Relaxed crystal structures

Sc24CuZn12N12 (Amm2), no spin, relaxed in r2SCAN:
{"group": "Amm2", "cell": {"a": 8.918, "b": 9.6, "c": 17.121}, "sites": [["Cu", "2a", 0, 0, 0.0557], ["Sc", "4c", 0.2677, 0, 0.1115], ["Sc", "8f", 0.263, 0.335, 0.1097], ["Sc", "4c", 0.2507, 0, 0.2897], ["Sc", "8f", 0.2491, 0.3336, 0.2902], ["Zn", "4c", 0.2482, 0, 0.4594], ["Zn", "8f", 0.2456, 0.3377, 0.4622], ["N", "4c", 0.2509, 0, 0.7007], ["N", "8f", 0.2527, 0.3324, 0.7012], ["Sc", "2a", 0, 0, 0.8896], ["Sc", "2b", 0.5, 0, 0.8939], ["Sc", "4d", 0, 0.3358, 0.8856], ["Sc", "4e", 0.5, 0.3339, 0.8931], ["Sc", "2a", 0, 0, 0.7069], ["Sc", "2b", 0.5, 0, 0.713], ["Sc", "4d", 0, 0.335, 0.7056], ["Sc", "4e", 0.5, 0.3324, 0.7129], ["Zn", "2a", 0, 0, 0.5349], ["Zn", "2b", 0.5, 0, 0.5396], ["Zn", "4d", 0, 0.2631, 0.5391], ["Zn", "4e", 0.5, 0.3303, 0.5393], ["N", "2a", 0, 0, 0.2943], ["N", "2b", 0.5, 0, 0.302], ["N", "4d", 0, 0.333, 0.2959], ["N", "4e", 0.5, 0.3341, 0.3024]]}

Sc24Zn12SiN12 (Amm2), no spin, relaxed in r2SCAN:
{"group": "Amm2", "cell": {"a": 8.918, "b": 9.656, "c": 17.118}, "sites": [["Si", "2a", 0, 0, 0.0632], ["Sc", "4c", 0.2782, 0, 0.1104], ["Sc", "8f", 0.2598, 0.3365, 0.1108], ["Sc", "4c", 0.2503, 0, 0.2879], ["Sc", "8f", 0.2481, 0.3332, 0.2905], ["Zn", "4c", 0.2477, 0, 0.4589], ["Zn", "8f", 0.2479, 0.3222, 0.4603], ["N", "4c", 0.2512, 0, 0.7018], ["N", "8f", 0.2539, 0.3315, 0.701], ["Sc", "2a", 0, 0, 0.8941], ["Sc", "2b", 0.5, 0, 0.8957], ["Sc", "4d", 0, 0.3375, 0.8834], ["Sc", "4e", 0.5, 0.3351, 0.8919], ["Sc", "2a", 0, 0, 0.709], ["Sc", "2b", 0.5, 0, 0.7139], ["Sc", "4d", 0, 0.336, 0.7039], ["Sc", "4e", 0.5, 0.3312, 0.7131], ["Zn", "2a", 0, 0, 0.5359], ["Zn", "2b", 0.5, 0, 0.539], ["Zn", "4d", 0, 0.2624, 0.5353], ["Zn", "4e", 0.5, 0.316, 0.5398], ["N", "2a", 0, 0, 0.2923], ["N", "2b", 0.5, 0, 0.3019], ["N", "4d", 0, 0.3332, 0.296], ["N", "4e", 0.5, 0.3338, 0.3031]]}

Sc2C (R-3m), no spin, relaxed in r2SCAN:
{"group": "R-3m", "cell": {"a": 3.335, "c": 16.551}, "sites": [["C", "3a", 0, 0, 0], ["Sc", "6c", 0, 0, 0.259]]}

Sc24NiZn12N12 (Amm2), no spin, relaxed in r2SCAN:
{"group": "Amm2", "cell": {"a": 8.918, "b": 9.59, "c": 17.099}, "sites": [["Ni", "2a", 0, 0, 0.0615], ["Sc", "4c", 0.2618, 0, 0.1108], ["Sc", "8f", 0.262, 0.3346, 0.1096], ["Sc", "4c", 0.2508, 0, 0.2898], ["Sc", "8f", 0.2488, 0.3336, 0.2903], ["Zn", "4c", 0.2484, 0, 0.4592], ["Zn", "8f", 0.247, 0.3357, 0.4617], ["N", "4c", 0.2507, 0, 0.7007], ["N", "8f", 0.2528, 0.3323, 0.7014], ["Sc", "2a", 0, 0, 0.8928], ["Sc", "2b", 0.5, 0, 0.8937], ["Sc", "4d", 0, 0.3353, 0.8857], ["Sc", "4e", 0.5, 0.3338, 0.893], ["Sc", "2a", 0, 0, 0.708], ["Sc", "2b", 0.5, 0, 0.7129], ["Sc", "4d", 0, 0.3363, 0.7049], ["Sc", "4e", 0.5, 0.3323, 0.7123], ["Zn", "2a", 0, 0, 0.5349], ["Zn", "2b", 0.5, 0, 0.5397], ["Zn", "4d", 0, 0.2648, 0.5384], ["Zn", "4e", 0.5, 0.3316, 0.5395], ["N", "2a", 0, 0, 0.2945], ["N", "2b", 0.5, 0, 0.3014], ["N", "4d", 0, 0.3333, 0.2966], ["N", "4e", 0.5, 0.3337, 0.3022]]}
